Relaxed structures from a DFT study of these cases:
- MoOCl4 adsorbed on α-cristobalite SiO2(101) with 4.9 Si-H per nm²
- the reaction Si-H* + MoOCl4 → Si-Cl* + MoHOCl3 on α-cristobalite SiO2(101) with 4.9 Si-H per nm²
- the reaction Si-H* + MoOCl4 → Si-(MoOCl4·H)* on α-cristobalite SiO2(101) with 4.9 Si-H per nm²
- the reaction MoOCl4 → MoOCl4* (with its Mo=O added across a bond of the surface's Si, which opens) on α-cristobalite SiO2(101) with 4.9 Si-H per nm²

They can include metastable forms and reference structures, such as a clean host or a free molecule. Learned potentials proposed many of the starting structures, and made any amorphous part.

A slab (Cl4H16MoO57Si32), relaxed in r2SCAN+rVV10 with the first 40 atoms held:
110
Lattice="12.8567 0 0 -2.0524 12.6918 0 0 0 27.5" pbc="T T F"
H 7.08 2.814 6
H 3.353 5.987 6
H -0.375 9.16 6
H 8.755 12.333 6
H 1.73 0.184 6.474
H 10.859 3.357 6.474
H 7.132 6.53 6.474
H 3.405 9.703 6.474
O 5.86 1.102 7.332
O 2.133 4.275 7.332
O 11.262 7.448 7.332
O 7.535 10.621 7.332
Si 6.589 2.542 7.355
Si 2.862 5.715 7.355
Si -0.866 8.888 7.355
Si 8.264 12.061 7.355
Si 2.254 0.294 7.843
O 9.266 0.518 7.774
Si 11.383 3.467 7.843
O 5.539 3.691 7.774
Si 7.656 6.64 7.843
O 1.812 6.864 7.774
Si 3.929 9.813 7.843
O 10.942 10.037 7.774
O 0 2.816 7.898
O 9.129 5.989 7.898
O 5.402 9.162 7.898
O 1.675 12.335 7.898
Si 5.232 0.017 8.345
O 2.383 1.84 8.29
Si 1.505 3.19 8.345
O 11.512 5.013 8.29
Si 10.634 6.363 8.345
O 7.785 8.186 8.29
Si 6.907 9.536 8.345
O 4.058 11.358 8.29
O 7.806 2.577 8.414
O 4.078 5.75 8.414
O 0.351 8.923 8.414
O 9.48 12.096 8.414
Si 9.104 1.719 8.846
Si 5.376 4.891 8.844
Si 1.648 8.065 8.844
Si 10.778 11.238 8.845
O 10.408 2.673 8.866
O 6.679 5.847 8.866
O 2.954 9.017 8.865
O -0.775 12.192 8.865
O 5.264 0.647 9.834
O 1.536 3.814 9.837
O 10.669 6.989 9.835
O 6.944 10.169 9.834
O 8.899 1.125 10.33
O 5.176 4.291 10.327
O 1.439 7.466 10.326
O 10.574 10.645 10.33
Si 4.701 0.372 11.32
O 0.234 2.113 11.34
Si 0.983 3.545 11.328
O 9.37 5.274 11.32
Si 10.11 6.71 11.322
O 5.626 8.456 11.289
Si 6.381 9.889 11.318
O 1.892 11.637 11.316
O 3.662 1.535 11.737
O -0.056 4.709 11.742
O 9.062 7.867 11.732
O 5.334 11.041 11.741
Si 9.51 1.272 11.819
Si 5.79 4.44 11.814
Si 2.044 7.633 11.814
Si -1.677 10.795 11.821
O 10.979 0.607 11.891
O 7.261 3.785 11.893
O 3.513 6.96 11.883
O -0.209 10.127 11.899
O 9.662 2.824 12.249
O 5.928 6.003 12.221
O 2.205 9.187 12.219
O -1.526 12.347 12.25
Si 12.484 0.999 12.349
Si 8.769 4.171 12.343
Si 5.028 7.336 12.283
Si 1.299 10.525 12.335
O 5.907 0.397 12.395
O 2.193 3.584 12.401
O 11.311 6.745 12.403
O 7.574 9.896 12.406
O 8.522 0.504 12.836
Si 3.501 2.726 12.83
O 4.81 3.676 12.837
Si -0.229 5.901 12.833
O 1.064 6.875 12.842
Si 8.896 9.055 12.829
O 10.188 10.029 12.835
Si 5.165 12.238 12.829
H 12.511 1.506 13.728
H 8.809 4.687 13.719
H 5.087 7.885 13.657
H 1.343 11.034 13.714
H 3.314 2.189 14.181
H -0.406 5.362 14.184
H 8.723 8.509 14.178
H 4.975 11.703 14.18
Cl 3.532 5.778 15.211
Cl 3.07 8.893 15.541
Cl 6.657 6.2 15.59
Cl 6.187 9.321 15.918
Mo 4.813 7.488 16.055
O 4.642 7.29 17.685

A slab (Cl4H16MoO57Si32), relaxed in r2SCAN+rVV10 with the first 40 atoms held:
110
Lattice="12.8567 0 0 -2.0524 12.6918 0 0 0 27.5" pbc="T T F"
H 7.08 2.814 6
H 3.353 5.987 6
H -0.375 9.16 6
H 8.755 12.333 6
H 1.73 0.184 6.474
H 10.859 3.357 6.474
H 7.132 6.53 6.474
H 3.405 9.703 6.474
O 5.86 1.102 7.332
O 2.133 4.275 7.332
O 11.262 7.448 7.332
O 7.535 10.621 7.332
Si 6.589 2.542 7.355
Si 2.862 5.715 7.355
Si -0.866 8.888 7.355
Si 8.264 12.061 7.355
Si 2.254 0.294 7.843
O 9.266 0.518 7.774
Si 11.383 3.467 7.843
O 5.539 3.691 7.774
Si 7.656 6.64 7.843
O 1.812 6.864 7.774
Si 3.929 9.813 7.843
O 10.942 10.037 7.774
O 0 2.816 7.898
O 9.129 5.989 7.898
O 5.402 9.162 7.898
O 1.675 12.335 7.898
Si 5.232 0.017 8.345
O 2.383 1.84 8.29
Si 1.505 3.19 8.345
O 11.512 5.013 8.29
Si 10.634 6.363 8.345
O 7.785 8.186 8.29
Si 6.907 9.536 8.345
O 4.058 11.358 8.29
O 7.806 2.577 8.414
O 4.078 5.75 8.414
O 0.351 8.923 8.414
O 9.48 12.096 8.414
Si 9.104 1.719 8.845
Si 5.376 4.893 8.844
Si 10.778 11.238 8.845
O 10.408 2.674 8.866
O 6.681 5.846 8.865
Si 1.648 8.062 8.85
O 2.952 9.018 8.865
O -0.775 12.192 8.865
O 5.258 0.645 9.836
O 1.547 3.813 9.834
O 10.658 7 9.829
O 6.948 10.175 9.83
O 8.901 1.13 10.331
O 5.172 4.303 10.329
O 1.451 7.463 10.339
O 10.572 10.648 10.331
Si 4.691 0.376 11.322
O 0.223 2.133 11.345
Si 0.983 3.558 11.322
Si 10.112 6.737 11.321
O 5.63 8.454 11.277
Si 6.372 9.891 11.308
O 1.877 11.642 11.322
O 9.388 5.293 11.352
O 3.656 1.544 11.738
O -0.052 4.738 11.701
O 9.061 7.888 11.736
O 5.325 11.047 11.722
Si 9.505 1.281 11.822
Si 5.79 4.459 11.814
Si 2.061 7.631 11.829
Si -1.685 10.809 11.823
O 10.975 0.618 11.903
O 7.262 3.8 11.881
O 3.531 6.977 11.923
O -0.222 10.133 11.911
O 5.936 6.012 12.243
O 2.188 9.19 12.227
O -1.527 12.363 12.242
O 9.655 2.832 12.255
Si 5.051 7.365 12.33
Si 1.288 10.53 12.342
O 5.897 0.396 12.399
Si 12.481 1.013 12.352
O 2.187 3.598 12.401
Si 8.764 4.181 12.352
O 11.34 6.804 12.371
O 7.562 9.915 12.403
O 8.512 0.509 12.833
Si 3.497 2.739 12.827
O 4.812 3.682 12.832
Si -0.235 5.914 12.804
Si 8.884 9.079 12.828
O 10.174 10.056 12.841
Si 5.16 12.237 12.817
O 1.092 6.852 12.872
H 12.517 1.516 13.734
H 8.784 4.684 13.733
H 5.139 7.921 13.688
H 1.336 11.039 13.722
H -0.471 5.343 14.13
H 3.31 2.206 14.181
H 8.708 8.535 14.178
H 4.98 11.69 14.166
Cl 3.982 5.692 15.267
Cl 2.92 8.658 15.435
Cl 0.074 7.531 16.204
Cl 1.229 4.585 16.268
Mo 2.192 6.668 16.305
O 2.632 6.808 17.889

A slab (Cl4H16MoO57Si32), relaxed in r2SCAN+rVV10 with the first 40 atoms held:
110
Lattice="12.8567 0 0 -2.0524 12.6918 0 0 0 27.5" pbc="T T F"
H 7.08 2.814 6
H 3.353 5.987 6
H -0.375 9.16 6
H 8.755 12.333 6
H 1.73 0.184 6.474
H 10.859 3.357 6.474
H 7.132 6.53 6.474
H 3.405 9.703 6.474
O 5.86 1.102 7.332
O 2.133 4.275 7.332
O 11.262 7.448 7.332
O 7.535 10.621 7.332
Si 6.589 2.542 7.355
Si 2.862 5.715 7.355
Si -0.866 8.888 7.355
Si 8.264 12.061 7.355
Si 2.254 0.294 7.843
O 9.266 0.518 7.774
Si 11.383 3.467 7.843
O 5.539 3.691 7.774
Si 7.656 6.64 7.843
O 1.812 6.864 7.774
Si 3.929 9.813 7.843
O 10.942 10.037 7.774
O 0 2.816 7.898
O 9.129 5.989 7.898
O 5.402 9.162 7.898
O 1.675 12.335 7.898
Si 5.232 0.017 8.345
O 2.383 1.84 8.29
Si 1.505 3.19 8.345
O 11.512 5.013 8.29
Si 10.634 6.363 8.345
O 7.785 8.186 8.29
Si 6.907 9.536 8.345
O 4.058 11.358 8.29
O 7.806 2.577 8.414
O 4.078 5.75 8.414
O 0.351 8.923 8.414
O 9.48 12.096 8.414
Si 9.104 1.719 8.846
Si 5.376 4.891 8.844
Si 1.648 8.065 8.844
Si 10.778 11.238 8.845
O 10.408 2.673 8.865
O 6.679 5.848 8.866
O 2.954 9.017 8.865
O -0.774 12.192 8.865
O 5.264 0.646 9.834
O 1.536 3.814 9.837
O 10.669 6.989 9.835
O 6.945 10.168 9.834
O 8.899 1.125 10.33
O 5.176 4.291 10.327
O 1.438 7.466 10.325
O 10.573 10.645 10.33
Si 4.698 0.374 11.319
O 0.228 2.116 11.34
Si 0.979 3.547 11.327
O 9.363 5.278 11.319
Si 10.107 6.712 11.321
O 5.62 8.46 11.293
Si 6.378 9.892 11.318
O 1.886 11.64 11.315
O 3.661 1.539 11.733
O -0.057 4.714 11.738
O 9.061 7.872 11.729
O 5.334 11.047 11.736
Si 9.508 1.275 11.82
Si 5.787 4.442 11.815
Si 2.042 7.636 11.814
Si -1.679 10.798 11.821
O 10.976 0.608 11.896
O 7.257 3.786 11.9
O 3.51 6.961 11.885
O -0.212 10.128 11.902
O 9.66 2.827 12.248
O 5.926 6.005 12.219
O 2.204 9.191 12.215
O -1.528 12.35 12.247
Si 12.481 1.001 12.349
Si 8.767 4.174 12.344
Si 5.024 7.338 12.284
Si 1.297 10.528 12.335
O 5.902 0.397 12.397
O 2.187 3.584 12.402
O 11.306 6.745 12.405
O 7.57 9.899 12.407
O 8.517 0.51 12.837
Si 3.497 2.728 12.829
O 4.804 3.682 12.838
Si -0.232 5.903 12.831
O 1.058 6.881 12.841
Si 8.893 9.058 12.828
O 10.184 10.033 12.836
Si 5.163 12.24 12.828
H 12.512 1.508 13.729
H 8.809 4.691 13.72
H 5.085 7.882 13.66
H 1.343 11.036 13.714
H 3.314 2.188 14.179
H -0.407 5.362 14.182
H 8.721 8.509 14.176
H 4.976 11.699 14.177
Cl 3.494 5.786 15.201
Cl 3.065 8.905 15.532
Cl 6.619 6.171 15.606
Cl 6.183 9.296 15.938
Mo 4.787 7.478 16.059
O 4.6 7.279 17.687

A slab (Cl4H16MoO57Si32), relaxed in r2SCAN+rVV10 with the first 40 atoms held:
110
Lattice="12.8567 0 0 -2.0524 12.6918 0 0 0 27.5" pbc="T T F"
H 7.08 2.814 6
H 3.353 5.987 6
H -0.375 9.16 6
H 8.755 12.333 6
H 1.73 0.184 6.474
H 10.859 3.357 6.474
H 7.132 6.53 6.474
H 3.405 9.703 6.474
O 5.86 1.102 7.332
O 2.133 4.275 7.332
O 11.262 7.448 7.332
O 7.535 10.621 7.332
Si 6.589 2.542 7.355
Si 2.862 5.715 7.355
Si -0.866 8.888 7.355
Si 8.264 12.061 7.355
Si 2.254 0.294 7.843
O 9.266 0.518 7.774
Si 11.383 3.467 7.843
O 5.539 3.691 7.774
Si 7.656 6.64 7.843
O 1.812 6.864 7.774
Si 3.929 9.813 7.843
O 10.942 10.037 7.774
O 0 2.816 7.898
O 9.129 5.989 7.898
O 5.402 9.162 7.898
O 1.675 12.335 7.898
Si 5.232 0.017 8.345
O 2.383 1.84 8.29
Si 1.505 3.19 8.345
O 11.512 5.013 8.29
Si 10.634 6.363 8.345
O 7.785 8.186 8.29
Si 6.907 9.536 8.345
O 4.058 11.358 8.29
O 7.806 2.577 8.414
O 4.078 5.75 8.414
O 0.351 8.923 8.414
O 9.48 12.096 8.414
Si 9.104 1.718 8.847
Si 5.376 4.893 8.845
Si 1.649 8.065 8.845
Si 10.778 11.238 8.845
O 10.407 2.673 8.865
O 6.68 5.846 8.865
O 2.953 9.019 8.864
O -0.774 12.192 8.865
O 5.259 0.645 9.835
O 1.536 3.818 9.835
O 10.667 7 9.831
O 6.951 10.157 9.835
O 8.909 1.117 10.333
O 5.167 4.305 10.331
O 1.444 7.476 10.331
O 10.572 10.645 10.33
Si 4.683 0.39 11.319
O 0.191 2.136 11.319
Si 0.957 3.559 11.317
O 9.305 5.326 11.299
Si 10.083 6.743 11.312
O 5.587 8.498 11.335
Si 6.367 9.913 11.316
O 1.87 11.657 11.332
O 3.655 1.568 11.719
O -0.075 4.735 11.714
O 9.059 7.924 11.714
O 5.349 11.112 11.679
Si 9.499 1.31 11.827
Si 5.762 4.479 11.823
Si 2.036 7.644 11.825
Si -1.687 10.816 11.821
O 7.225 3.806 11.919
O 3.5 6.972 11.925
O -0.224 10.141 11.919
O 10.959 0.636 11.955
O 9.644 2.876 12.194
O 5.916 6.037 12.231
O 2.19 9.2 12.237
O -1.531 12.374 12.224
Si 8.739 4.21 12.328
O 5.884 0.419 12.402
Si 12.482 1.024 12.354
O 2.15 3.582 12.409
O 11.275 6.75 12.405
Si 5.01 7.374 12.352
O 7.554 9.938 12.413
Si 1.286 10.539 12.35
Si 3.477 2.746 12.824
O 4.762 3.73 12.844
Si -0.256 5.913 12.818
O 1.032 6.893 12.84
Si 8.879 9.097 12.823
O 10.168 10.074 12.845
Si 5.156 12.269 12.798
O 8.49 0.574 12.858
H 12.571 1.53 13.73
H 8.812 4.727 13.704
H 5.063 7.878 13.732
H 1.335 11.048 13.73
H 4.99 11.682 14.129
H 3.307 2.191 14.17
H -0.431 5.355 14.163
H 8.705 8.537 14.167
Cl 7.052 2.706 15.329
Cl 10.212 2.485 15.389
Cl 7.72 12.15 16.17
Mo 8.516 1.346 16.434
Cl 4.674 12.652 16.843
O 8.733 1.927 17.964

A slab (Cl4H16MoO57Si32), relaxed in r2SCAN+rVV10 with the first 40 atoms held:
110
Lattice="12.8567 0 0 -2.0524 12.6918 0 0 0 27.5" pbc="T T F"
H 7.08 2.814 6
H 3.353 5.987 6
H -0.375 9.16 6
H 8.755 12.333 6
H 1.73 0.184 6.474
H 10.859 3.357 6.474
H 7.132 6.53 6.474
H 3.405 9.703 6.474
O 5.86 1.102 7.332
O 2.133 4.275 7.332
O 11.262 7.448 7.332
O 7.535 10.621 7.332
Si 6.589 2.542 7.355
Si 2.862 5.715 7.355
Si -0.866 8.888 7.355
Si 8.264 12.061 7.355
Si 2.254 0.294 7.843
O 9.266 0.518 7.774
Si 11.383 3.467 7.843
O 5.539 3.691 7.774
Si 7.656 6.64 7.843
O 1.812 6.864 7.774
Si 3.929 9.813 7.843
O 10.942 10.037 7.774
O 0 2.816 7.898
O 9.129 5.989 7.898
O 5.402 9.162 7.898
O 1.675 12.335 7.898
Si 5.232 0.017 8.345
O 2.383 1.84 8.29
Si 1.505 3.19 8.345
O 11.512 5.013 8.29
Si 10.634 6.363 8.345
O 7.785 8.186 8.29
Si 6.907 9.536 8.345
O 4.058 11.358 8.29
O 7.806 2.577 8.414
O 4.078 5.75 8.414
O 0.351 8.923 8.414
O 9.48 12.096 8.414
Si 9.104 1.719 8.846
Si 5.376 4.892 8.846
Si 1.649 8.064 8.844
Si 10.777 11.238 8.844
O 10.408 2.673 8.865
O 6.68 5.846 8.865
O 2.952 9.021 8.866
O -0.774 12.191 8.865
O 5.27 0.65 9.833
O 1.537 3.819 9.834
O 10.665 6.986 9.837
O 6.942 10.162 9.836
O 8.899 1.125 10.33
O 5.171 4.298 10.33
O 1.449 7.464 10.327
O 10.568 10.639 10.326
Si 4.704 0.371 11.316
O 0.211 2.119 11.314
Si 0.971 3.545 11.319
O 9.358 5.287 11.34
Si 10.109 6.718 11.328
O 5.639 8.447 11.319
Si 6.381 9.883 11.322
O 1.896 11.63 11.284
O 3.658 1.523 11.738
O -0.066 4.71 11.734
O 9.073 7.885 11.74
O 5.333 11.04 11.731
Si 9.502 1.277 11.821
Si 5.78 4.445 11.82
Si 2.06 7.615 11.815
Si -1.685 10.808 11.814
O 10.969 0.608 11.901
O 7.248 3.779 11.894
O 3.53 6.96 11.899
O -0.216 10.134 11.885
O 9.653 2.829 12.249
O 5.931 5.997 12.25
O 2.198 9.178 12.221
O -1.524 12.363 12.216
Si 12.479 1.008 12.335
Si 8.753 4.172 12.349
Si 5.04 7.345 12.345
Si 1.299 10.512 12.282
O 5.896 0.377 12.405
O 2.176 3.567 12.397
O 11.318 6.755 12.402
O 7.581 9.917 12.404
O 8.509 0.511 12.835
Si 3.488 2.717 12.829
O 4.79 3.678 12.836
Si -0.229 5.899 12.829
O 1.078 6.852 12.837
Si 8.899 9.075 12.832
O 10.19 10.051 12.841
Si 5.166 12.227 12.829
H 12.525 1.517 13.713
H 8.783 4.679 13.729
H 5.083 7.862 13.72
H 1.362 11.067 13.654
H 3.299 2.178 14.18
H -0.412 5.359 14.179
H 8.723 8.534 14.183
H 4.99 11.681 14.178
Cl -0.176 8.974 15.241
Cl -0.647 12.091 15.539
Cl 2.948 9.41 15.598
Cl 2.471 12.534 15.899
Mo 1.104 10.698 16.06
O 0.945 10.52 17.693

A slab (Cl4H16MoO57Si32), relaxed in r2SCAN+rVV10 with the first 40 atoms held:
110
Lattice="12.8567 0 0 -2.0524 12.6918 0 0 0 27.5" pbc="T T F"
H 7.08 2.814 6
H 3.353 5.987 6
H -0.375 9.16 6
H 8.755 12.333 6
H 1.73 0.184 6.474
H 10.859 3.357 6.474
H 7.132 6.53 6.474
H 3.405 9.703 6.474
O 5.86 1.102 7.332
O 2.133 4.275 7.332
O 11.262 7.448 7.332
O 7.535 10.621 7.332
Si 6.589 2.542 7.355
Si 2.862 5.715 7.355
Si -0.866 8.888 7.355
Si 8.264 12.061 7.355
Si 2.254 0.294 7.843
O 9.266 0.518 7.774
Si 11.383 3.467 7.843
O 5.539 3.691 7.774
Si 7.656 6.64 7.843
O 1.812 6.864 7.774
Si 3.929 9.813 7.843
O 10.942 10.037 7.774
O 0 2.816 7.898
O 9.129 5.989 7.898
O 5.402 9.162 7.898
O 1.675 12.335 7.898
Si 5.232 0.017 8.345
O 2.383 1.84 8.29
Si 1.505 3.19 8.345
O 11.512 5.013 8.29
Si 10.634 6.363 8.345
O 7.785 8.186 8.29
Si 6.907 9.536 8.345
O 4.058 11.358 8.29
O 7.806 2.577 8.414
O 4.078 5.75 8.414
O 0.351 8.923 8.414
O 9.48 12.096 8.414
Si 9.104 1.719 8.847
Si 5.376 4.892 8.845
Si 1.649 8.066 8.844
Si 10.778 11.238 8.845
O 10.408 2.674 8.865
O 6.68 5.846 8.865
O 2.953 9.019 8.865
O -0.775 12.192 8.865
O 5.263 0.643 9.835
O 1.544 3.815 9.835
O 10.659 6.993 9.835
O 6.938 10.164 9.834
O 8.911 1.126 10.333
O 5.166 4.301 10.33
O 1.449 7.475 10.332
O 10.574 10.641 10.329
Si 4.699 0.377 11.322
O 0.221 2.112 11.323
Si 0.979 3.537 11.318
O 9.343 5.293 11.324
Si 10.088 6.724 11.318
O 5.629 8.468 11.334
Si 6.377 9.901 11.323
O 1.893 11.639 11.33
O 3.661 1.546 11.728
O -0.067 4.708 11.709
O 9.056 7.889 11.737
O 5.337 11.066 11.729
Si 9.51 1.29 11.827
Si 5.776 4.457 11.819
Si 2.063 7.636 11.818
Si -1.673 10.797 11.818
O 10.976 0.623 11.924
O 7.24 3.782 11.891
O 3.526 6.964 11.903
O -0.206 10.126 11.897
O 9.652 2.846 12.24
O 5.934 6.011 12.239
O 2.204 9.186 12.247
O -1.521 12.351 12.235
Si 8.744 4.182 12.344
Si 5.036 7.353 12.349
Si 1.298 10.526 12.347
O 5.901 0.409 12.402
Si 12.492 1.004 12.352
O 2.172 3.577 12.405
O 11.304 6.755 12.389
O 7.583 9.937 12.399
O 8.513 0.53 12.843
Si 3.491 2.73 12.828
O 4.784 3.701 12.842
Si -0.231 5.915 12.771
O 1.067 6.865 12.832
Si 8.891 9.082 12.83
O 10.196 10.037 12.841
Si 5.165 12.254 12.825
H 12.56 1.514 13.729
H 8.769 4.704 13.718
H 5.074 7.859 13.729
H 1.331 11.036 13.725
H -0.415 5.344 14.115
H 3.314 2.178 14.174
H 8.701 8.542 14.179
H 4.984 11.707 14.173
Cl 10.85 3.293 15.504
Cl 1.097 3.718 15.983
Cl 10.36 6.391 15.953
Mo -0.767 4.969 16.469
Cl 0.6 6.81 16.492
O 11.86 4.68 18.078

A slab (Cl4H16MoO57Si32), relaxed in r2SCAN+rVV10 with the first 40 atoms held:
110
Lattice="12.8567 0 0 -2.0524 12.6918 0 0 0 27.5" pbc="T T F"
H 7.08 2.814 6
H 3.353 5.987 6
H -0.375 9.16 6
H 8.755 12.333 6
H 1.73 0.184 6.474
H 10.859 3.357 6.474
H 7.132 6.53 6.474
H 3.405 9.703 6.474
O 5.86 1.102 7.332
O 2.133 4.275 7.332
O 11.262 7.448 7.332
O 7.535 10.621 7.332
Si 6.589 2.542 7.355
Si 2.862 5.715 7.355
Si -0.866 8.888 7.355
Si 8.264 12.061 7.355
Si 2.254 0.294 7.843
O 9.266 0.518 7.774
Si 11.383 3.467 7.843
O 5.539 3.691 7.774
Si 7.656 6.64 7.843
O 1.812 6.864 7.774
Si 3.929 9.813 7.843
O 10.942 10.037 7.774
O 0 2.816 7.898
O 9.129 5.989 7.898
O 5.402 9.162 7.898
O 1.675 12.335 7.898
Si 5.232 0.017 8.345
O 2.383 1.84 8.29
Si 1.505 3.19 8.345
O 11.512 5.013 8.29
Si 10.634 6.363 8.345
O 7.785 8.186 8.29
Si 6.907 9.536 8.345
O 4.058 11.358 8.29
O 7.806 2.577 8.414
O 4.078 5.75 8.414
O 0.351 8.923 8.414
O 9.48 12.096 8.414
Si 9.103 1.719 8.845
Si 5.375 4.889 8.843
Si 1.644 8.064 8.844
Si 10.776 11.235 8.848
O 10.406 2.674 8.863
O 6.678 5.848 8.867
O 2.953 9.014 8.865
O -0.774 12.187 8.862
O 5.291 0.677 9.818
O 1.587 3.866 9.81
O 10.653 6.986 9.842
O 6.93 10.13 9.856
O 8.908 1.117 10.327
O 5.176 4.255 10.311
O 1.387 7.481 10.324
O 10.599 10.645 10.349
O 0.127 2.241 11.19
Si 4.779 0.393 11.318
Si 0.985 3.601 11.279
O 9.356 5.271 11.337
Si 10.121 6.696 11.335
O 5.501 8.435 11.262
Si 6.298 9.844 11.315
O 2.078 11.609 11.323
O 3.679 1.494 11.741
O -0.008 4.793 11.698
Si -1.504 10.955 11.741
O 5.323 11.057 11.726
O 11.026 0.607 11.848
Si 9.548 1.259 11.806
Si 5.766 4.421 11.805
O 3.455 6.849 11.808
Si 2.029 7.604 11.798
O 9.112 7.873 11.788
O -0.077 10.219 11.792
O 7.244 3.779 11.91
O -1.358 12.54 11.984
Si 12.529 1.086 12.222
O 9.666 2.814 12.238
O 5.875 5.986 12.189
O 2.277 9.146 12.216
Si 8.759 4.151 12.349
Si 4.933 7.3 12.279
Si 1.429 10.518 12.323
O 5.996 0.484 12.378
O 2.156 3.516 12.387
O 11.309 6.73 12.42
O 7.44 9.727 12.469
O 8.594 0.469 12.835
Si 3.482 2.69 12.823
O 4.774 3.666 12.826
Si -0.219 5.915 12.847
Si 5.204 12.256 12.822
O 1.056 6.908 12.873
Si 8.222 8.417 13.015
O 10.486 10.386 12.999
H 7.321 7.383 13.515
H -0.247 1.566 13.607
H 8.803 4.657 13.729
H 4.905 7.822 13.652
H 1.447 11.012 13.705
H 3.298 2.16 14.177
H -0.389 5.32 14.175
H 4.988 11.718 14.167
O 9.096 8.826 14.353
Cl -0.732 8.744 14.89
Mo 10.294 10.155 14.851
Cl 8.584 11.698 14.987
Cl -1.097 11.924 15.196
Cl 10.029 9.71 17.082
